Relaxed structures from a DFT study of interstitial O in La2O3 (P-3m1)

They can include metastable forms, forms that only their symmetry keeps from distorting, and reference structures, such as a clean host or a free molecule. Many lattices were held, and may come from another functional. Learned potentials proposed many of the starting structures, and made any amorphous part.

A supercell with the defect (48 La and 73 O atoms, charge +1, net moment 1 μB), relaxed in HSE06:
121
Lattice="0 13.6321 0 11.8057 -6.816 0 0 -6.816 -12.254" pbc="T T T"
O 11.797 -13.62 -12.243
O 5.905 -10.207 -12.231
O 9.871 -10.23 -12.231
O 3.925 -6.819 -12.248
O 1.933 3.404 -12.224
La 9.892 -7.934 -10.783
La 5.9 -1.197 -10.792
La 3.917 2.273 -10.751
La 1.918 5.696 -10.771
La 11.782 -11.338 -10.727
La 5.9 -7.971 -10.749
La 3.928 -4.579 -10.737
La 7.878 -4.575 -10.742
La 1.984 -1.134 -10.738
La 9.82 -1.117 -10.733
La 0.019 2.3 -10.732
La 7.873 2.281 -10.745
O 5.904 1.078 -10.151
O 7.921 -9.061 -10.121
O 1.948 -5.665 -10.089
O 5.905 -5.709 -10.08
O 9.856 -5.665 -10.099
O 0.022 -2.264 -10.069
O 3.932 -2.308 -10.106
O 7.876 -2.301 -10.111
O 11.777 -2.257 -10.069
O 1.967 1.137 -10.07
O 3.888 4.568 -10.113
O 9.816 1.154 -10.048
O 5.901 -1.218 -8.36
O 3.955 2.277 -8.354
O 11.789 -11.344 -8.278
O 5.904 -8.023 -8.305
O 9.9 -7.912 -8.336
O 3.934 -4.578 -8.298
O 7.872 -4.569 -8.306
O 1.996 -1.135 -8.29
O 9.804 -1.124 -8.284
O 0.012 2.293 -8.285
O 7.805 2.306 -8.301
O 1.91 5.712 -8.325
La 5.902 0.991 -7.762
La 9.864 -5.654 -7.652
La 3.934 -2.316 -7.655
La 7.87 -2.314 -7.658
La 3.823 4.605 -7.739
La 7.998 4.616 -7.749
La 1.938 7.973 -7.65
La 5.905 -5.724 -7.646
La 0.035 -2.254 -7.642
La 11.767 -2.251 -7.642
La 1.988 1.145 -7.65
La 9.804 1.158 -7.637
O 5.371 3.071 -6.325
O 7.856 -6.818 -6.128
O 11.804 -6.816 -6.127
O 1.984 -3.41 -6.124
O 5.903 -3.408 -6.127
O 9.822 -3.406 -6.129
O 3.951 0.001 -6.126
O 7.835 0.03 -6.132
O 1.988 3.402 -6.123
O 9.817 3.415 -6.132
O 0.001 6.816 -6.127
O 3.969 6.786 -6.125
O 6.434 3.744 -5.93
La 9.819 -7.961 -4.605
La 11.77 -4.562 -4.613
La 3.936 -4.501 -4.596
La 7.872 -4.499 -4.6
La 1.942 -1.162 -4.602
La 9.868 -1.157 -4.604
La 5.901 -1.092 -4.608
La 2.002 5.658 -4.618
La 0.04 9.067 -4.612
La 3.808 2.2 -4.505
La 7.983 2.211 -4.515
La 5.905 5.825 -4.492
O 9.809 -5.681 -3.964
O 7.872 -2.238 -3.957
O 0.017 4.528 -3.976
O 4.001 4.51 -3.954
O 11.794 4.523 -3.97
O 2.002 7.94 -3.97
O 3.933 -2.247 -3.949
O 1.906 1.096 -3.92
O 9.896 1.104 -3.931
O 5.903 1.208 -3.949
O 7.851 4.539 -3.901
O 5.905 8.034 -3.895
O 11.784 -4.552 -2.185
O 1.95 -1.151 -2.156
O 9.858 -1.151 -2.166
O 5.901 -1.106 -2.174
O 1.99 5.662 -2.206
O 9.84 5.679 -2.185
O 0.029 9.073 -2.185
O 7.874 -4.508 -2.149
O 3.885 2.246 -2.134
O 7.918 2.249 -2.141
O 5.903 5.738 -2.104
O 3.93 9.117 -2.144
La 9.822 -5.682 -1.516
La 3.928 -2.241 -1.513
La 7.878 -2.237 -1.518
La 1.914 1.118 -1.472
La 9.888 1.12 -1.484
La 5.906 1.155 -1.506
La 0.025 4.522 -1.528
La 3.933 4.536 -1.51
La 7.89 4.543 -1.503
La 11.787 4.517 -1.522
La 1.986 7.933 -1.522
La 5.906 8.013 -1.463
O 7.881 0.003 -0.007
O 1.935 3.414 -0.023
O 5.901 3.391 -0.023
O 9.873 3.413 -0.03
O 0.009 6.804 -0.012
O 3.881 6.807 -0.001
O 7.926 6.825 0
